Relaxed crystal structures

CuBe2CoO4 (P-3m1), relaxed in r2SCAN+U:
{"group": "P-3m1", "cell": {"a": 2.763, "c": 10.045}, "sites": [["Co", "1a", 0, 0, 0], ["Cu", "1b", 0, 0, 0.5], ["Be", "2d", "1/3", "2/3", 0.263], ["O", "2d", "1/3", "2/3", 0.1004], ["O", "2c", 0, 0, 0.3118]]}

CuCoO2 (R-3m), no spin, relaxed in r2SCAN+U:
{"group": "R-3m", "cell": {"a": 2.833, "c": 16.99}, "sites": [["Cu", "3a", 0, 0, 0], ["Co", "3b", 0, 0, 0.5], ["O", "6c", 0, 0, 0.1093]]}

CuBe3CoO5 (R3m), relaxed in r2SCAN+U:
{"group": "R3m", "cell": {"a": 2.749, "c": 36.715}, "sites": [["Co", "3a", 0, 0, 0], ["Cu", "3a", 0, 0, 0.8629], ["Be", "3a", 0, 0, 0.7387], ["Be", "3a", 0, 0, 0.131], ["Be", "3a", 0, 0, 0.2612], ["O", "3a", 0, 0, 0.6943], ["O", "3a", 0, 0, 0.0862], ["O", "3a", 0, 0, 0.8114], ["O", "3a", 0, 0, 0.9144], ["O", "3a", 0, 0, 0.3057]]}

CuBe2CrO4 (P-3m1), relaxed in r2SCAN+U:
{"group": "P-3m1", "cell": {"a": 2.813, "c": 10.177}, "sites": [["Cr", "1a", 0, 0, 0], ["Cu", "1b", 0, 0, 0.5], ["Be", "2d", "1/3", "2/3", 0.2674], ["O", "2d", "1/3", "2/3", 0.1072], ["O", "2c", 0, 0, 0.3145]]}

CuBeCoO3 (R3m), relaxed in r2SCAN+U:
{"group": "R3m", "cell": {"a": 2.786, "c": 23.581}, "sites": [["Co", "3a", 0, 0, 0], ["Cu", "3a", 0, 0, 0.2124], ["Be", "3a", 0, 0, 0.7784], ["O", "3a", 0, 0, 0.7091], ["O", "3a", 0, 0, 0.1322], ["O", "3a", 0, 0, 0.2912]]}

CuBe2CoO4 (R-3m), relaxed in r2SCAN+U:
{"group": "R-3m", "cell": {"a": 2.766, "c": 30.068}, "sites": [["Co", "3a", 0, 0, 0], ["Cu", "3b", 0, 0, 0.5], ["Be", "6c", 0, 0, 0.7542], ["O", "6c", 0, 0, 0.7001], ["O", "6c", 0, 0, 0.4371]]}

CuBe2AlO4 (R-3m), relaxed in r2SCAN+U:
{"group": "R-3m", "cell": {"a": 2.766, "c": 30.075}, "sites": [["Al", "3a", 0, 0, 0], ["Cu", "3b", 0, 0, 0.5], ["Be", "6c", 0, 0, 0.7541], ["O", "6c", 0, 0, 0.6997], ["O", "6c", 0, 0, 0.4372]]}

CuBe2CoO4 (R3m), relaxed in r2SCAN+U:
{"group": "R3m", "cell": {"a": 2.763, "c": 30.136}, "sites": [["Co", "3a", 0, 0, 0], ["Cu", "3a", 0, 0, 0.5717], ["Be", "3a", 0, 0, 0.4207], ["Be", "3a", 0, 0, 0.8257], ["O", "3a", 0, 0, 0.3667], ["O", "3a", 0, 0, 0.771], ["O", "3a", 0, 0, 0.5088], ["O", "3a", 0, 0, 0.6334]]}

CuBe2CoO4 (I-4), relaxed in r2SCAN+U:
{"group": "I-4", "cell": {"a": 4.329, "c": 7.558}, "sites": [["Cu", "2a", 0, 0, 0], ["Co", "2c", 0, 0.5, 0.25], ["Be", "2b", 0, 0, 0.5], ["Be", "2d", 0, 0.5, 0.75], ["O", "8g", 0.3135, 0.2497, 0.1225]]}
